Relaxed surfaces of MnAl3Ni4 (Im-3m)

Miller indices refer to the conventional cell with roughly a = 5.7 Å. A slab's termination, or an adsorbate's site, needn't be the most stable one. Unless it was free, the lattice is the bulk crystal's, which may come from another functional.

A (211) slab (60 Al, 20 Mn and 80 Ni atoms), relaxed in r2SCAN:
160
Lattice="8.1286 0 0 0 19.9108 0 0 0 26.0126" pbc="T T F"
Al 2.036 1.709 7.235
Al 2.023 6.686 7.236
Al 2.036 11.665 7.235
Al 2.023 16.642 7.236
Ni 1.952 4.243 7.419
Ni 1.979 9.211 7.434
Ni 1.952 14.199 7.419
Ni 1.979 19.167 7.434
Mn 4.121 3.301 8.143
Mn 4.121 13.256 8.143
Mn 4.143 8.276 8.162
Mn 4.143 18.232 8.162
Al 8.076 3.299 8.288
Al 8.081 8.281 8.283
Al 8.076 13.254 8.288
Al 8.081 18.236 8.283
Ni 0.065 0.819 8.4
Ni 0.051 5.803 8.42
Ni 0.065 10.775 8.4
Ni 0.051 15.758 8.42
Ni 3.965 0.821 8.459
Ni 3.96 5.798 8.456
Ni 3.965 10.776 8.459
Ni 3.96 15.753 8.456
Al 6.09 4.963 9.367
Al 6.091 9.943 9.358
Al 6.09 14.918 9.367
Al 6.091 19.899 9.358
Ni 6.096 2.444 9.493
Ni 6.111 7.421 9.492
Ni 2.068 7.528 9.548
Ni 6.096 12.399 9.493
Ni 6.111 17.376 9.492
Ni 2.068 17.484 9.548
Al 2.013 0.043 9.595
Ni 2.062 2.548 9.555
Al 2.009 5.014 9.587
Al 2.013 9.998 9.595
Ni 2.062 12.503 9.555
Al 2.009 14.97 9.587
Ni 4.092 4.102 10.609
Ni 4.098 9.08 10.628
Ni 4.092 14.057 10.609
Ni 4.098 19.035 10.628
Al 4.084 1.637 10.686
Mn 0 1.658 10.657
Ni 8.096 4.133 10.675
Mn 0.008 6.637 10.663
Al 4.089 6.615 10.684
Ni 8.098 9.111 10.673
Mn 0 11.613 10.657
Al 4.084 11.592 10.686
Ni 8.096 14.088 10.675
Mn 0.008 16.592 10.663
Al 4.089 16.571 10.684
Ni 8.098 19.066 10.673
Ni 6.114 0.792 11.824
Al 2.039 3.327 11.845
Al 6.092 3.296 11.826
Ni 6.115 5.771 11.824
Al 2.042 8.306 11.847
Al 6.099 8.274 11.827
Ni 6.114 10.747 11.824
Al 2.039 13.282 11.845
Al 6.092 13.252 11.826
Ni 6.115 15.726 11.824
Al 6.099 18.23 11.827
Al 2.042 18.261 11.847
Ni 2.042 0.841 11.866
Ni 2.044 5.824 11.862
Ni 2.042 10.796 11.866
Ni 2.044 15.779 11.862
Al 0.009 0.001 13.006
Mn 4.083 0.003 13.01
Ni 4.071 2.489 13.006
Ni 8.127 2.489 13.006
Al 0.009 4.977 13.007
Mn 4.083 4.975 13.003
Ni 0.006 7.467 13.006
Ni 4.078 7.467 13.006
Al 0.009 9.956 13.006
Mn 4.083 9.958 13.01
Ni 4.071 12.444 13.006
Ni 8.127 12.444 13.006
Al 0.009 14.932 13.007
Mn 4.083 14.93 13.003
Ni 0.006 17.422 13.006
Ni 4.078 17.422 13.006
Ni 2.042 4.137 14.146
Ni 2.042 14.092 14.146
Al 2.039 1.651 14.168
Al 6.092 1.681 14.187
Ni 6.114 4.186 14.189
Al 2.042 6.627 14.166
Al 6.099 6.659 14.186
Ni 2.044 9.109 14.151
Ni 6.115 9.162 14.188
Al 2.039 11.606 14.168
Al 6.092 11.637 14.187
Ni 6.114 14.141 14.189
Al 2.042 16.583 14.166
Al 6.099 16.614 14.186
Ni 2.044 19.065 14.151
Ni 6.115 19.118 14.188
Ni 8.096 0.845 15.337
Al 4.084 3.341 15.327
Ni 8.098 5.822 15.34
Mn 0.008 8.296 15.349
Al 4.089 8.318 15.328
Ni 8.096 10.8 15.337
Al 4.084 13.296 15.327
Ni 8.098 15.778 15.34
Mn 0.008 18.252 15.349
Al 4.089 18.273 15.328
Ni 4.092 0.876 15.403
Mn 0 3.32 15.355
Ni 4.098 5.853 15.384
Ni 4.092 10.831 15.403
Mn 0 13.276 15.355
Ni 4.098 15.809 15.384
Al 2.013 4.935 16.418
Al 2.009 9.919 16.426
Al 2.013 14.891 16.418
Al 2.009 19.874 16.426
Ni 2.062 2.43 16.457
Ni 6.096 2.534 16.519
Ni 2.068 7.405 16.464
Ni 6.111 7.513 16.521
Ni 2.062 12.385 16.457
Ni 6.096 12.489 16.519
Ni 2.068 17.36 16.464
Ni 6.111 17.468 16.521
Al 6.09 0.015 16.646
Al 6.09 9.97 16.646
Al 6.091 4.99 16.654
Al 6.091 14.945 16.654
Ni 0.065 4.159 17.613
Ni 3.965 4.157 17.553
Ni 0.051 9.131 17.593
Ni 3.96 9.135 17.556
Ni 0.065 14.114 17.613
Ni 3.965 14.112 17.553
Ni 0.051 19.086 17.593
Ni 3.96 19.091 17.556
Al 8.076 1.679 17.724
Al 8.081 6.653 17.729
Al 8.076 11.634 17.724
Al 8.081 16.608 17.729
Mn 4.121 1.677 17.87
Mn 4.143 6.657 17.85
Mn 4.121 11.632 17.87
Mn 4.143 16.612 17.85
Ni 1.952 0.735 18.594
Ni 1.979 5.722 18.579
Ni 1.952 10.69 18.594
Ni 1.979 15.677 18.579
Al 2.036 3.268 18.777
Al 2.023 8.247 18.777
Al 2.036 13.224 18.777
Al 2.023 18.202 18.777

A (211) slab (60 Al, 20 Mn and 80 Ni atoms), relaxed in r2SCAN with the first 64 atoms held:
160
Lattice="8.1286 0 0 0 19.9108 0 0 0 24.8393" pbc="T T F"
Mn 0 1.659 10.66
Al 4.064 1.659 10.66
Ni 0 4.148 10.66
Ni 4.064 4.148 10.66
Mn 0 6.637 10.66
Al 4.064 6.637 10.66
Ni 0 9.126 10.66
Ni 4.064 9.126 10.66
Mn 0 11.615 10.66
Al 4.064 11.615 10.66
Ni 0 14.103 10.66
Ni 4.064 14.103 10.66
Mn 0 16.592 10.66
Al 4.064 16.592 10.66
Ni 0 19.081 10.66
Ni 4.064 19.081 10.66
Ni 2.032 0.83 11.833
Ni 6.096 0.83 11.833
Al 2.032 3.318 11.833
Al 6.096 3.318 11.833
Ni 2.032 5.807 11.833
Ni 6.096 5.807 11.833
Al 2.032 8.296 11.833
Al 6.096 8.296 11.833
Ni 2.032 10.785 11.833
Ni 6.096 10.785 11.833
Al 2.032 13.274 11.833
Al 6.096 13.274 11.833
Ni 2.032 15.763 11.833
Ni 6.096 15.763 11.833
Al 2.032 18.252 11.833
Al 6.096 18.252 11.833
Al 0 0 13.006
Mn 4.064 0 13.006
Ni 0 2.489 13.006
Ni 4.064 2.489 13.006
Al 0 4.978 13.006
Mn 4.064 4.978 13.006
Ni 0 7.467 13.006
Ni 4.064 7.467 13.006
Al 0 9.955 13.006
Mn 4.064 9.955 13.006
Ni 0 12.444 13.006
Ni 4.064 12.444 13.006
Al 0 14.933 13.006
Mn 4.064 14.933 13.006
Ni 0 17.422 13.006
Ni 4.064 17.422 13.006
Al 2.032 1.659 14.18
Al 6.096 1.659 14.18
Ni 2.032 4.148 14.18
Ni 6.096 4.148 14.18
Al 2.032 6.637 14.18
Al 6.096 6.637 14.18
Ni 2.032 9.126 14.18
Ni 6.096 9.126 14.18
Al 2.032 11.615 14.18
Al 6.096 11.615 14.18
Ni 2.032 14.103 14.18
Ni 6.096 14.103 14.18
Al 2.032 16.592 14.18
Al 6.096 16.592 14.18
Ni 2.032 19.081 14.18
Ni 6.096 19.081 14.18
Al 2.058 1.735 7.219
Al 6.071 1.735 7.219
Al 2.053 6.702 7.216
Al 6.076 6.702 7.216
Al 2.058 11.69 7.219
Al 6.071 11.69 7.219
Al 2.053 16.658 7.216
Al 6.076 16.658 7.216
Ni 1.969 4.267 7.345
Ni 6.16 4.267 7.345
Ni 1.969 14.223 7.345
Ni 6.16 14.223 7.345
Ni 1.982 9.248 7.353
Ni 6.147 9.248 7.353
Ni 1.982 19.203 7.353
Ni 6.147 19.203 7.353
Mn 4.064 3.329 8.148
Mn 4.064 13.285 8.148
Mn 4.064 8.307 8.158
Mn 4.064 18.262 8.158
Ni 0 0.829 8.274
Ni 4.064 0.835 8.318
Al 0 3.325 8.274
Ni 0 5.814 8.289
Ni 4.064 5.811 8.316
Al 0 8.301 8.26
Ni 0 10.784 8.274
Ni 4.064 10.791 8.318
Al 0 13.28 8.274
Ni 0 15.769 8.289
Ni 4.064 15.767 8.316
Al 0 18.256 8.26
Al 2.03 0.048 9.539
Al 6.098 0.048 9.539
Ni 2.041 2.535 9.525
Ni 6.088 2.535 9.525
Al 2.035 5.022 9.534
Al 6.094 5.022 9.534
Ni 2.035 7.518 9.513
Ni 6.094 7.518 9.513
Al 2.03 10.004 9.539
Al 6.098 10.004 9.539
Ni 2.041 12.491 9.525
Ni 6.088 12.491 9.525
Al 2.035 14.977 9.534
Al 6.094 14.977 9.534
Ni 2.035 17.473 9.513
Ni 6.094 17.473 9.513
Ni 0 0.797 15.317
Mn 0 3.288 15.338
Al 4.064 3.314 15.268
Ni 0 5.769 15.314
Mn 0 8.266 15.331
Al 4.064 8.286 15.268
Ni 0 10.752 15.317
Mn 0 13.243 15.338
Al 4.064 13.269 15.268
Ni 0 15.724 15.314
Mn 0 18.221 15.331
Al 4.064 18.242 15.268
Ni 4.064 0.844 15.377
Ni 4.064 5.821 15.366
Ni 4.064 10.8 15.377
Ni 4.064 15.776 15.366
Ni 2.067 2.483 16.527
Ni 6.062 2.483 16.527
Ni 2.065 7.463 16.526
Ni 6.063 7.463 16.526
Ni 2.067 12.439 16.527
Ni 6.062 12.439 16.527
Ni 2.065 17.419 16.526
Ni 6.063 17.419 16.526
Al 2.027 4.959 16.612
Al 6.101 4.959 16.612
Al 2.024 9.937 16.606
Al 6.104 9.937 16.606
Al 2.027 14.915 16.612
Al 6.101 14.915 16.612
Al 2.024 19.892 16.606
Al 6.104 19.892 16.606
Ni 4.064 4.024 17.433
Ni 4.064 9.004 17.433
Ni 4.064 13.979 17.433
Ni 4.064 18.959 17.433
Ni 0 4.104 17.533
Ni 0 9.077 17.514
Ni 0 14.059 17.533
Ni 0 19.033 17.514
Al 0 1.648 17.59
Al 0 6.624 17.588
Al 0 11.603 17.59
Al 0 16.579 17.588
Mn 4.064 1.564 17.77
Mn 4.064 6.547 17.768
Mn 4.064 11.519 17.77
Mn 4.064 16.503 17.768

A (210) slab (48 Al, 16 Mn and 64 Ni atoms), relaxed in r2SCAN with the first 48 atoms held:
128
Lattice="11.4955 0 0 -5.7478 12.8524 0 0 0 23.9193" pbc="T T F"
Ni 1.437 0.643 10.353
Ni 4.311 0.643 10.353
Ni 7.185 0.643 10.353
Ni 10.059 0.643 10.353
Ni -1.437 7.069 10.353
Ni 1.437 7.069 10.353
Ni 4.311 7.069 10.353
Ni 7.185 7.069 10.353
Al 0 5.141 10.996
Al 2.874 5.141 10.996
Al 5.748 5.141 10.996
Al 8.622 5.141 10.996
Mn -2.874 11.567 10.996
Al 0 11.567 10.996
Mn 2.874 11.567 10.996
Al 5.748 11.567 10.996
Ni -1.437 3.213 11.638
Ni 1.437 3.213 11.638
Ni 4.311 3.213 11.638
Ni 7.185 3.213 11.638
Ni -4.311 9.639 11.638
Ni -1.437 9.639 11.638
Ni 1.437 9.639 11.638
Ni 4.311 9.639 11.638
Al 0 1.285 12.281
Al 2.874 1.285 12.281
Al 5.748 1.285 12.281
Al 8.622 1.285 12.281
Al -2.874 7.711 12.281
Mn 0 7.711 12.281
Al 2.874 7.711 12.281
Mn 5.748 7.711 12.281
Ni -1.437 5.784 12.924
Ni 1.437 5.784 12.924
Ni 4.311 5.784 12.924
Ni 7.185 5.784 12.924
Ni -4.311 12.21 12.924
Ni -1.437 12.21 12.924
Ni 1.437 12.21 12.924
Ni 4.311 12.21 12.924
Al 0 3.856 13.566
Mn 2.874 3.856 13.566
Al 5.748 3.856 13.566
Mn 8.622 3.856 13.566
Al -2.874 10.282 13.566
Al 0 10.282 13.566
Al 2.874 10.282 13.566
Al 5.748 10.282 13.566
Mn 0.004 10.28 7.065
Mn 5.751 10.28 7.065
Al 2.882 3.762 7.234
Al 8.63 3.762 7.234
Al -2.865 10.133 7.222
Al 2.883 10.133 7.222
Al -0.004 3.7 7.285
Al 5.744 3.7 7.285
Ni 1.492 1.942 7.897
Ni 4.259 1.942 7.907
Ni 7.24 1.942 7.897
Ni 10.007 1.942 7.907
Ni -1.366 8.439 7.946
Ni 1.373 8.437 7.949
Ni 4.381 8.439 7.946
Ni 7.121 8.437 7.949
Mn -2.871 6.471 8.247
Mn 2.877 6.471 8.247
Al -0.004 6.472 8.342
Al 5.744 6.472 8.342
Al 2.875 0.006 8.361
Al 8.623 0.006 8.361
Al 0.001 0.066 8.383
Al 5.748 0.066 8.383
Ni 1.427 4.566 9.045
Ni 7.175 4.566 9.045
Ni -4.331 10.99 9.017
Ni -1.415 11.001 9.023
Ni 1.417 10.99 9.017
Ni 4.332 11.001 9.023
Ni -1.428 4.562 9.058
Ni 4.32 4.562 9.058
Mn 0.001 2.575 9.735
Mn 5.749 2.575 9.735
Al -2.87 9.025 9.744
Al 2.878 9.025 9.744
Al 2.873 2.598 9.756
Al 8.621 2.598 9.756
Al -0.002 9.037 9.777
Al 5.746 9.037 9.777
Ni 1.434 1.921 14.177
Ni 4.309 1.923 14.191
Ni 7.182 1.921 14.177
Ni 10.057 1.923 14.191
Ni -1.468 8.355 14.215
Ni 1.461 8.355 14.23
Ni 4.28 8.355 14.215
Ni 7.209 8.355 14.23
Al -0.002 6.402 14.765
Al 5.746 6.402 14.765
Al 2.876 6.363 14.875
Al 8.624 6.363 14.875
Al -2.876 12.793 14.851
Mn 0.006 12.83 14.898
Al 2.871 12.793 14.851
Mn 5.754 12.83 14.898
Ni -4.326 10.866 15.425
Ni -1.421 10.873 15.435
Ni 1.422 10.866 15.425
Ni 4.327 10.873 15.435
Ni -1.386 4.475 15.462
Ni 1.382 4.485 15.468
Ni 4.362 4.475 15.462
Ni 7.129 4.485 15.468
Al 2.87 2.638 16.139
Al 8.618 2.638 16.139
Al 0.003 2.569 16.172
Al 5.751 2.569 16.172
Al -0.01 9.003 16.198
Al 5.738 9.003 16.198
Mn -2.863 8.946 16.272
Mn 2.885 8.946 16.272
Ni 1.507 0.714 16.625
Ni 4.254 0.71 16.607
Ni 7.255 0.714 16.625
Ni 10.002 0.71 16.607
Ni -1.322 6.982 16.58
Ni 1.33 7.003 16.573
Ni 4.426 6.982 16.58
Ni 7.077 7.003 16.573

A (210) slab (48 Al, 16 Mn and 64 Ni atoms), relaxed in r2SCAN with the first 64 atoms held:
128
Lattice="11.4955 0 0 -5.7478 12.8524 0 0 0 25.2045" pbc="T T F"
Al 0 1.285 10.353
Mn 2.874 1.285 10.353
Al 5.748 1.285 10.353
Mn 8.622 1.285 10.353
Al -2.874 7.711 10.353
Al 0 7.711 10.353
Al 2.874 7.711 10.353
Al 5.748 7.711 10.353
Ni -1.437 5.784 10.996
Ni 1.437 5.784 10.996
Ni 4.311 5.784 10.996
Ni 7.185 5.784 10.996
Ni -4.311 12.21 10.996
Ni -1.437 12.21 10.996
Ni 1.437 12.21 10.996
Ni 4.311 12.21 10.996
Al 0 3.856 11.638
Al 2.874 3.856 11.638
Al 5.748 3.856 11.638
Al 8.622 3.856 11.638
Al -2.874 10.282 11.638
Mn 0 10.282 11.638
Al 2.874 10.282 11.638
Mn 5.748 10.282 11.638
Ni 1.437 1.928 12.281
Ni 4.311 1.928 12.281
Ni 7.185 1.928 12.281
Ni 10.059 1.928 12.281
Ni -1.437 8.354 12.281
Ni 1.437 8.354 12.281
Ni 4.311 8.354 12.281
Ni 7.185 8.354 12.281
Al 0 0 12.924
Al 2.874 0 12.924
Al 5.748 0 12.924
Al 8.622 0 12.924
Mn -2.874 6.426 12.924
Al 0 6.426 12.924
Mn 2.874 6.426 12.924
Al 5.748 6.426 12.924
Ni -1.437 4.498 13.566
Ni 1.437 4.498 13.566
Ni 4.311 4.498 13.566
Ni 7.185 4.498 13.566
Ni -4.311 10.925 13.566
Ni -1.437 10.925 13.566
Ni 1.437 10.925 13.566
Ni 4.311 10.925 13.566
Mn 0 2.57 14.209
Al 2.874 2.57 14.209
Mn 5.748 2.57 14.209
Al 8.622 2.57 14.209
Al -2.874 8.997 14.209
Al 0 8.997 14.209
Al 2.874 8.997 14.209
Al 5.748 8.997 14.209
Ni 1.437 0.643 14.851
Ni 4.311 0.643 14.851
Ni 7.185 0.643 14.851
Ni 10.059 0.643 14.851
Ni -1.437 7.069 14.851
Ni 1.437 7.069 14.851
Ni 4.311 7.069 14.851
Ni 7.185 7.069 14.851
Ni -1.309 10.958 7.346
Ni 4.438 10.958 7.346
Ni -4.432 10.94 7.357
Ni 1.316 10.94 7.357
Al -0.008 8.936 7.744
Al 5.739 8.936 7.744
Mn -2.866 9.023 7.662
Mn 2.882 9.023 7.662
Ni 1.386 0.603 8.526
Ni 4.35 0.617 8.542
Ni 7.133 0.603 8.526
Ni 10.097 0.617 8.542
Ni -1.461 7.117 8.557
Ni 1.457 7.112 8.558
Ni 4.287 7.117 8.557
Ni 7.205 7.112 8.558
Mn -0.009 5.092 8.925
Mn 5.739 5.092 8.925
Al 2.882 5.112 8.984
Al 8.63 5.112 8.984
Al -2.872 11.628 9.028
Al 2.876 11.628 9.028
Al -0.003 11.591 9.154
Al 5.745 11.591 9.154
Ni -4.284 9.642 9.708
Ni -1.47 9.648 9.722
Ni 1.464 9.642 9.708
Ni 4.278 9.648 9.722
Ni 1.459 3.227 9.791
Ni 4.285 3.219 9.781
Ni 7.207 3.227 9.791
Ni 10.033 3.219 9.781
Al 0.003 11.569 15.448
Al 5.751 11.569 15.448
Al 0 5.096 15.526
Al 5.748 5.096 15.526
Mn -2.873 11.583 15.471
Mn 2.875 11.583 15.471
Al 2.88 5.134 15.55
Al 8.628 5.134 15.55
Ni 1.479 3.193 16.039
Ni 4.275 3.187 16.028
Ni 7.227 3.193 16.039
Ni 10.022 3.187 16.028
Ni -1.415 9.616 16.166
Ni 1.421 9.614 16.174
Ni 4.333 9.616 16.166
Ni 7.169 9.614 16.174
Al -2.872 7.769 16.693
Al 2.876 7.769 16.693
Al 2.878 1.339 16.821
Al 8.626 1.339 16.821
Al -0.001 1.381 16.804
Al 5.747 1.381 16.804
Mn -0.003 7.683 16.845
Mn 5.745 7.683 16.845
Ni -4.355 12.284 17.295
Ni -1.392 12.284 17.29
Ni 1.393 12.284 17.295
Ni 4.356 12.284 17.29
Al -2.871 10.502 17.914
Al 2.877 10.502 17.914
Al -0.002 10.468 17.977
Al 5.746 10.468 17.977
